Relaxed crystal structures

CaBi2O4 (C2/c), relaxed in r2SCAN:
{"group": "C2/c", "cell": {"a": 16.814, "b": 11.64, "c": 12.342, "beta": 125.02}, "sites": [["Ca", "8f", 0.0469, 0.1007, 0.4188], ["Ca", "8f", 0.2066, 0.2129, 0.3365], ["Bi", "8f", 0.0624, 0.4065, 0.4395], ["Bi", "8f", 0.0844, 0.26, 0.9888], ["Bi", "8f", 0.1472, 0.0976, 0.7683], ["Bi", "8f", 0.1911, 0.4618, 0.7844], ["O", "8f", 0.004, 0.1069, 0.9242], ["O", "8f", 0.0597, 0.3657, 0.6054], ["O", "8f", 0.0644, 0.2834, 0.1392], ["O", "8f", 0.1019, 0.062, 0.2844], ["O", "8f", 0.1452, 0.2722, 0.4532], ["O", "8f", 0.1873, 0.0826, 0.6356], ["O", "8f", 0.2002, 0.4899, 0.6216], ["O", "8f", 0.2239, 0.1844, 0.1595]]}

Li4Bi2O5 (P-1), relaxed in r2SCAN:
{"group": "P-1", "cell": {"a": 5.513, "b": 7.565, "c": 7.705, "alpha": 89.8, "beta": 70.54, "gamma": 70.79}, "sites": [["Li", "2i", 0.134, 0.3192, 0.4676], ["Li", "2i", 0.161, -0.0033, 0.8498], ["Li", "2i", 0.1255, 0.6708, 0.1702], ["Li", "2i", 0.272, 0.2519, 0.0863], ["Bi", "2i", 0.3256, 0.5843, 0.7496], ["Bi", "2i", 0.3472, 0.8853, 0.3804], ["O", "2i", 0.0267, 0.5104, 0.6888], ["O", "2i", 0.037, 0.7855, 0.9631], ["O", "2i", 0.0329, 0.1069, 0.6362], ["O", "2i", 0.4298, 0.1063, 0.2526], ["O", "2i", 0.4798, 0.3448, 0.8763]]}

Ba4Bi2O (I4mm), relaxed in r2SCAN:
{"group": "I4mm", "cell": {"a": 5.291, "c": 18.936}, "sites": [["Ba", "2a", 0, 0, 0], ["Ba", "2a", 0, 0, 0.344], ["Ba", "4b", 0, 0.5, 0.1622], ["Bi", "2a", 0, 0, 0.5272], ["Bi", "2a", 0, 0, 0.8012], ["O", "2a", 0, 0, 0.1421]]}
